Relaxed structures from a DFT study of cyclo[C(CH)CHCHCHCH] adsorbed on Si-terminated PtSi(011) (axes b < a < c)

They can include metastable forms and reference structures, such as a clean host or a free molecule. Learned potentials proposed many of the starting structures, and made any amorphous part.

A slab (C6H5Pt48Si48), relaxed in rev-vdW-DF2 with the first 48 atoms held:
107
Lattice="13.2958 0 0 -5.9615 11.8844 0 0 0 25" pbc="T T F"
Si 6.135 1.099 6
Si 12.101 1.52 6
Si 1.321 4.07 6
Si 7.286 4.491 6
Si -3.494 7.041 6
Si 2.472 7.462 6
Si 4.988 10.012 6
Si -2.342 10.433 6
Pt 3.877 0.831 6.859
Pt 8.06 2.352 6.859
Pt -0.938 3.802 6.859
Pt 3.245 5.323 6.859
Pt 7.544 6.773 6.859
Pt -1.569 8.294 6.859
Pt 2.729 9.744 6.859
Pt 6.912 11.265 6.859
Pt 10.164 0.376 7.21
Pt 1.167 1.826 7.21
Pt 5.35 3.347 7.21
Pt 9.648 4.797 7.21
Pt 0.535 6.318 7.21
Pt 4.834 7.768 7.21
Pt -4.279 9.289 7.21
Pt 0.019 10.739 7.21
Si 7.906 0.108 8.069
Si 10.422 2.658 8.069
Si 3.091 3.079 8.069
Si 5.607 5.629 8.069
Si -1.723 6.051 8.069
Si 0.793 8.601 8.069
Si 6.758 9.022 8.069
Si -4.021 11.572 8.069
Si 4.608 0.151 9.099
Si 7.124 2.701 9.099
Si -0.206 3.122 9.099
Si 2.31 5.672 9.099
Si 8.275 6.093 9.099
Si -2.505 8.643 9.099
Si 3.461 9.065 9.099
Si 5.977 11.615 9.099
Pt 0.567 0.984 9.958
Pt 4.866 2.433 9.958
Pt 9.049 3.955 9.958
Pt 0.051 5.405 9.958
Pt 4.234 6.926 9.958
Pt 8.533 8.376 9.958
Pt -0.58 9.897 9.958
Pt 3.719 11.347 9.958
Pt 6.957 0.471 10.256
Pt 11.174 1.964 10.258
Pt 2.131 3.457 10.259
Pt 6.356 4.936 10.281
Pt -2.677 6.418 10.265
Pt 1.545 7.908 10.267
Pt 5.804 9.386 10.263
Pt -3.272 10.874 10.256
Si 2.877 1.299 11.077
Si 8.942 1.639 11.125
Si -1.977 4.271 11.118
Si 4.122 4.622 11.13
Si 6.51 7.244 11.128
Si -0.685 7.577 11.124
Si 1.706 10.209 11.113
Si 7.788 10.545 11.111
Si -0.457 1.238 12.293
Si 5.549 1.646 12.265
Si 8.023 4.195 12.295
Si 0.717 4.624 12.269
Si 3.239 7.179 12.287
Si 9.177 7.582 12.297
Si -1.578 10.105 12.283
Si 4.379 10.572 12.291
Pt 1.561 2.422 12.977
Pt 10.016 5.4 13.037
Pt 5.212 8.394 13.041
Pt 0.417 11.326 13.004
Pt 10.529 0.99 13.063
Pt 5.68 3.917 13.114
Pt 0.908 6.921 13.054
Pt -3.928 9.886 13.082
Pt 3.635 0.378 13.151
Pt 7.833 1.908 13.211
Pt -1.239 3.41 13.2
Pt 3.022 4.916 13.232
Pt 7.218 6.348 13.208
Pt -1.805 7.841 13.202
Pt 2.432 9.336 13.201
Pt 6.697 10.835 13.211
Si 1.341 0.199 14.061
Si 3.724 2.743 14.116
Si 9.771 3.157 14.166
Si -1.002 5.697 14.165
Si 4.955 6.15 14.185
Si 7.472 8.653 14.164
Si 0.146 9.084 14.169
Si 2.654 11.629 14.173
C 4.008 1.387 15.342
H 5.059 1.233 15.623
C 1.577 0.539 15.955
C 3.082 0.61 16.11
H 1.028 1.471 16.169
C -4.773 11.259 16.789
H 7.493 10.933 16.928
C -2.503 11.446 16.947
H -1.47 11.192 17.184
C -3.653 10.698 17.344
H -3.634 9.814 17.98

A slab (C6H5Pt48Si48), relaxed in rev-vdW-DF2 with the first 48 atoms held:
107
Lattice="13.2958 0 0 -5.9615 11.8844 0 0 0 25" pbc="T T F"
Si 6.135 1.099 6
Si 12.101 1.52 6
Si 1.321 4.07 6
Si 7.286 4.491 6
Si -3.494 7.041 6
Si 2.472 7.462 6
Si 4.988 10.012 6
Si -2.342 10.433 6
Pt 3.877 0.831 6.859
Pt 8.06 2.352 6.859
Pt -0.938 3.802 6.859
Pt 3.245 5.323 6.859
Pt 7.544 6.773 6.859
Pt -1.569 8.294 6.859
Pt 2.729 9.744 6.859
Pt 6.912 11.265 6.859
Pt 10.164 0.376 7.21
Pt 1.167 1.826 7.21
Pt 5.35 3.347 7.21
Pt 9.648 4.797 7.21
Pt 0.535 6.318 7.21
Pt 4.834 7.768 7.21
Pt -4.279 9.289 7.21
Pt 0.019 10.739 7.21
Si 7.906 0.108 8.069
Si 10.422 2.658 8.069
Si 3.091 3.079 8.069
Si 5.607 5.629 8.069
Si -1.723 6.051 8.069
Si 0.793 8.601 8.069
Si 6.758 9.022 8.069
Si -4.021 11.572 8.069
Si 4.608 0.151 9.099
Si 7.124 2.701 9.099
Si -0.206 3.122 9.099
Si 2.31 5.672 9.099
Si 8.275 6.093 9.099
Si -2.505 8.643 9.099
Si 3.461 9.065 9.099
Si 5.977 11.615 9.099
Pt 0.567 0.984 9.958
Pt 4.866 2.433 9.958
Pt 9.049 3.955 9.958
Pt 0.051 5.405 9.958
Pt 4.234 6.926 9.958
Pt 8.533 8.376 9.958
Pt -0.58 9.897 9.958
Pt 3.719 11.347 9.958
Pt 6.946 0.486 10.257
Pt 11.17 1.965 10.282
Pt 2.137 3.447 10.265
Pt 6.359 4.937 10.268
Pt -2.678 6.415 10.263
Pt 1.542 7.903 10.257
Pt 5.809 9.384 10.256
Pt -3.27 10.878 10.258
Si 2.837 1.301 11.118
Si 8.936 1.651 11.129
Si -1.972 4.273 11.128
Si 4.129 4.606 11.124
Si 6.519 7.238 11.113
Si -0.694 7.574 11.111
Si 1.731 10.212 11.078
Si 7.795 10.553 11.125
Si -0.46 1.224 12.296
Si 5.529 1.654 12.268
Si 8.052 4.208 12.287
Si 0.694 4.612 12.297
Si 3.234 7.136 12.284
Si 9.191 7.602 12.29
Si -1.606 10.153 12.292
Si 4.399 10.559 12.267
Pt 1.533 2.43 13.037
Pt 10.026 5.424 13.041
Pt 5.229 8.355 13.005
Pt 0.413 11.338 12.971
Pt 10.493 0.946 13.115
Pt 5.721 3.95 13.054
Pt 0.884 6.915 13.086
Pt -3.915 9.904 13.063
Pt 3.574 0.439 13.201
Pt 7.836 1.946 13.231
Pt -1.265 3.377 13.208
Pt 3.008 4.871 13.202
Pt 7.245 6.366 13.201
Pt -1.787 7.864 13.21
Pt 2.485 9.293 13.155
Pt 6.685 10.822 13.211
Si 0.189 9.116 14.058
Si 2.575 11.657 14.116
Si 1.288 0.187 14.166
Si 3.811 2.727 14.165
Si 9.768 3.179 14.185
Si -1.012 5.682 14.165
Si 4.96 6.113 14.169
Si 7.468 8.659 14.173
C 2.845 10.305 15.35
H 3.893 10.146 15.64
C 0.404 9.482 15.948
C 1.907 9.543 16.12
H -0.141 10.421 16.139
C -0.005 8.335 16.798
H -1.039 8.021 16.93
C 2.264 8.506 16.977
H 3.292 8.248 17.231
C 1.103 7.775 17.376
H 1.108 6.903 18.027

A slab (C6H5Pt48Si48), relaxed in rev-vdW-DF2 with the first 48 atoms held:
107
Lattice="13.2958 0 0 -5.9615 11.8844 0 0 0 25" pbc="T T F"
Si 6.135 1.099 6
Si 12.101 1.52 6
Si 1.321 4.07 6
Si 7.286 4.491 6
Si -3.494 7.041 6
Si 2.472 7.462 6
Si 4.988 10.012 6
Si -2.342 10.433 6
Pt 3.877 0.831 6.859
Pt 8.06 2.352 6.859
Pt -0.938 3.802 6.859
Pt 3.245 5.323 6.859
Pt 7.544 6.773 6.859
Pt -1.569 8.294 6.859
Pt 2.729 9.744 6.859
Pt 6.912 11.265 6.859
Pt 10.164 0.376 7.21
Pt 1.167 1.826 7.21
Pt 5.35 3.347 7.21
Pt 9.648 4.797 7.21
Pt 0.535 6.318 7.21
Pt 4.834 7.768 7.21
Pt -4.279 9.289 7.21
Pt 0.019 10.739 7.21
Si 7.906 0.108 8.069
Si 10.422 2.658 8.069
Si 3.091 3.079 8.069
Si 5.607 5.629 8.069
Si -1.723 6.051 8.069
Si 0.793 8.601 8.069
Si 6.758 9.022 8.069
Si -4.021 11.572 8.069
Si 4.608 0.151 9.099
Si 7.124 2.701 9.099
Si -0.206 3.122 9.099
Si 2.31 5.672 9.099
Si 8.275 6.093 9.099
Si -2.505 8.643 9.099
Si 3.461 9.065 9.099
Si 5.977 11.615 9.099
Pt 0.567 0.984 9.958
Pt 4.866 2.433 9.958
Pt 9.049 3.955 9.958
Pt 0.051 5.405 9.958
Pt 4.234 6.926 9.958
Pt 8.533 8.376 9.958
Pt -0.58 9.897 9.958
Pt 3.719 11.347 9.958
Pt 6.943 0.468 10.254
Pt 11.181 1.969 10.27
Pt 2.135 3.446 10.255
Pt 6.361 4.939 10.258
Pt -2.676 6.413 10.265
Pt 1.547 7.914 10.254
Pt 5.805 9.384 10.265
Pt -3.27 10.883 10.267
Si 2.836 1.305 11.118
Si 8.932 1.64 11.07
Si -1.946 4.266 11.141
Si 4.129 4.609 11.118
Si 6.513 7.241 11.123
Si -0.697 7.6 11.111
Si 1.695 10.213 11.12
Si 7.792 10.556 11.121
Si -0.454 1.232 12.293
Si 5.496 1.654 12.28
Si 8.051 4.211 12.3
Si 0.706 4.619 12.29
Si 3.244 7.162 12.281
Si 9.208 7.58 12.285
Si -1.594 10.149 12.286
Si 4.365 10.535 12.286
Pt 10.507 0.958 13.031
Pt 1.522 2.437 13.024
Pt 5.726 3.955 13.047
Pt 0.908 6.941 13.008
Pt 5.215 8.368 13.046
Pt -3.918 9.896 13.045
Pt 0.376 11.351 13.021
Pt 7.819 1.881 13.143
Pt 10.038 5.395 13.063
Pt 3.55 0.433 13.203
Pt 3.018 4.87 13.199
Pt 7.25 6.377 13.21
Pt -1.793 7.881 13.215
Pt 2.415 9.326 13.197
Pt 6.668 10.825 13.193
Pt -1.254 3.407 13.305
Si 9.74 3.085 14.083
Si -0.954 5.767 14.11
Si 2.644 11.614 14.142
Si 1.275 0.172 14.165
Si 3.801 2.722 14.168
Si 4.963 6.106 14.163
Si 7.483 8.673 14.16
Si 0.143 9.109 14.172
C -1.121 3.689 15.547
H -0.546 2.785 15.8
C -0.412 5.014 15.821
H 0.688 4.988 15.828
C 9.697 3.334 15.894
C 10.898 3.825 16.317
H 8.786 3.433 16.49
C -1.078 5.562 17.03
C -2.179 4.835 17.345
H -0.752 6.473 17.533
H 10.399 5.064 18.131

A slab (C6H5Pt48Si48), relaxed in rev-vdW-DF2 with the first 48 atoms held:
107
Lattice="13.2958 0 0 -5.9615 11.8844 0 0 0 25" pbc="T T F"
Si 6.135 1.099 6
Si 12.101 1.52 6
Si 1.321 4.07 6
Si 7.286 4.491 6
Si -3.494 7.041 6
Si 2.472 7.462 6
Si 4.988 10.012 6
Si -2.342 10.433 6
Pt 3.877 0.831 6.859
Pt 8.06 2.352 6.859
Pt -0.938 3.802 6.859
Pt 3.245 5.323 6.859
Pt 7.544 6.773 6.859
Pt -1.569 8.294 6.859
Pt 2.729 9.744 6.859
Pt 6.912 11.265 6.859
Pt 10.164 0.376 7.21
Pt 1.167 1.826 7.21
Pt 5.35 3.347 7.21
Pt 9.648 4.797 7.21
Pt 0.535 6.318 7.21
Pt 4.834 7.768 7.21
Pt -4.279 9.289 7.21
Pt 0.019 10.739 7.21
Si 7.906 0.108 8.069
Si 10.422 2.658 8.069
Si 3.091 3.079 8.069
Si 5.607 5.629 8.069
Si -1.723 6.051 8.069
Si 0.793 8.601 8.069
Si 6.758 9.022 8.069
Si -4.021 11.572 8.069
Si 4.608 0.151 9.099
Si 7.124 2.701 9.099
Si -0.206 3.122 9.099
Si 2.31 5.672 9.099
Si 8.275 6.093 9.099
Si -2.505 8.643 9.099
Si 3.461 9.065 9.099
Si 5.977 11.615 9.099
Pt 0.567 0.984 9.958
Pt 4.866 2.433 9.958
Pt 9.049 3.955 9.958
Pt 0.051 5.405 9.958
Pt 4.234 6.926 9.958
Pt 8.533 8.376 9.958
Pt -0.58 9.897 9.958
Pt 3.719 11.347 9.958
Pt 6.384 4.939 10.242
Pt 6.948 0.47 10.259
Pt 11.177 1.971 10.266
Pt 2.128 3.434 10.266
Pt -2.679 6.413 10.266
Pt 1.541 7.915 10.258
Pt 5.799 9.381 10.279
Pt -3.269 10.885 10.267
Si 4.126 4.627 11.029
Si 2.839 1.294 11.127
Si 8.946 1.633 11.118
Si -1.977 4.271 11.124
Si 6.525 7.245 11.122
Si -0.692 7.587 11.114
Si 1.694 10.214 11.126
Si 7.793 10.553 11.124
Si -0.431 1.208 12.296
Si 5.543 1.633 12.302
Si 8.058 4.191 12.287
Si 0.674 4.604 12.269
Si 3.213 7.18 12.284
Si 9.195 7.6 12.29
Si -1.579 10.153 12.295
Si 4.388 10.541 12.297
Pt 5.717 3.965 12.929
Pt 10.546 0.969 13.041
Pt 10.018 5.405 13.046
Pt 0.89 6.922 13.033
Pt -3.891 9.912 13.043
Pt 1.525 2.408 13.104
Pt 2.979 4.867 13.074
Pt 5.188 8.331 13.102
Pt 0.395 11.34 13.065
Pt 3.584 0.474 13.241
Pt 7.846 1.887 13.197
Pt -1.244 3.393 13.207
Pt 7.253 6.383 13.215
Pt -1.802 7.848 13.194
Pt 2.423 9.343 13.213
Pt 6.681 10.785 13.207
Si 3.797 2.824 14.125
Si 4.956 6.026 14.065
Si 1.283 0.157 14.158
Si 9.769 3.136 14.168
Si -1.011 5.691 14.162
Si 7.496 8.657 14.178
Si 0.14 9.072 14.171
Si 2.682 11.631 14.175
C 4.442 3.103 15.819
C 4.517 5.746 15.944
H 3.441 5.987 15.994
H 4.709 2.217 16.41
C 4.841 4.324 16.377
C 5.366 6.59 16.812
H 5.354 7.679 16.791
C 5.794 4.434 17.41
C 6.132 5.792 17.631
H 6.258 3.578 17.899
H 6.874 6.145 18.345
